Relaxed crystal structures

MgTi5N6 (C2/m), relaxed in r2SCAN:
{"group": "C2/m", "cell": {"a": 5.19, "b": 8.975, "c": 5.194, "beta": 109.62}, "sites": [["Mg", "2a", 0, 0, 0], ["Ti", "2d", 0, 0.5, 0.5], ["Ti", "4g", 0, 0.3345, 0], ["Ti", "4h", 0, 0.1631, 0.5], ["N", "4i", 0.2512, 0, 0.7516], ["N", "8j", 0.2479, 0.3323, 0.7457]]}

CaTi2N3 (Immm), relaxed in r2SCAN:
{"group": "Immm", "cell": {"a": 3.328, "b": 4.156, "c": 10.284}, "sites": [["Ca", "2a", 0, 0, 0], ["Ti", "4i", 0, 0, 0.3121], ["N", "2c", 0.5, 0.5, 0], ["N", "4j", 0.5, 0, 0.2024]]}

Ti4GeN2 (P63/mmc), relaxed in r2SCAN:
{"group": "P6_3/mmc", "cell": {"a": 3.017, "c": 22.416}, "sites": [["Ti", "4e", 0, 0, 0.1575], ["Ti", "4f", "1/3", "2/3", 0.0556], ["Ge", "2c", "1/3", "2/3", 0.25], ["N", "4f", "1/3", "2/3", 0.6067]]}

CaTi2N3 (P-3m1), relaxed in r2SCAN:
{"group": "P-3m1", "cell": {"a": 3.07, "c": 7.907}, "sites": [["Ca", "1a", 0, 0, 0], ["Ti", "2d", "1/3", "2/3", 0.6564], ["N", "2d", "1/3", "2/3", 0.2046], ["N", "1b", 0, 0, 0.5]]}
